Relaxed structures from a DFT study of the aqueous equilibrium [CdCl3(H2O)3]⁻ + Cl⁻ ⇌ [CdCl4]²⁻ + 3 H2O

They can include metastable forms and fragments. Learned potentials proposed many of the starting structures.

A dissolved species (1 Cd and 4 Cl atoms, charge -2, singlet), relaxed in B3LYP-D4 in a continuum of water:
5
pbc="F F F"
Cd 0.001 0.003 0.002
Cl 1.441 -1.927 -0.744
Cl -1.34 -0.69 2.021
Cl -1.565 0.642 -1.869
Cl 1.462 1.972 0.59

A dissolved species with 12 outer waters (1 Cd, 4 Cl, 24 H and 12 O atoms, charge -2, singlet), relaxed in B3LYP-D4 in a continuum of water:
41
pbc="F F F"
Cd 0.833 -0.911 0.608
Cl 3.045 -1.738 -0.245
Cl 0.399 -1.475 3.051
Cl -1.005 -1.976 -0.729
Cl 0.993 1.624 0.511
O -0.841 4.377 -3.526
H -1.335 4.903 -2.88
H -0.725 3.498 -3.094
O -2.683 0.749 -1.204
H -2.587 1.176 -0.311
H -2.288 -0.139 -1.083
O -0.898 -1.179 -5.695
H -1.828 -0.949 -5.554
H -0.455 -0.96 -4.839
O -2.561 -0.167 3.018
H -1.68 -0.586 3.091
H -2.765 0.132 3.918
O 3.338 -2.758 3.876
H 2.409 -2.469 3.814
H 3.831 -2.017 3.445
O 4.475 -0.631 2.493
H 4.147 -0.903 1.614
H 3.823 0.044 2.795
O 3.27 -4.431 1.624
H 3.179 -3.729 0.952
H 3.317 -3.925 2.467
O -2.193 1.89 1.215
H -1.222 1.929 1.114
H -2.34 1.184 1.89
O -0.477 1.881 -2.385
H -1.332 1.527 -2.033
H 0.081 1.948 -1.586
O 0.406 -0.583 -3.342
H 0.148 0.329 -3.072
H 0.04 -1.14 -2.628
O -5.284 0.646 -2.126
H -4.352 0.689 -1.804
H -5.284 1.166 -2.944
O 2.465 1.085 3.409
H 1.815 0.376 3.577
H 2.122 1.512 2.602
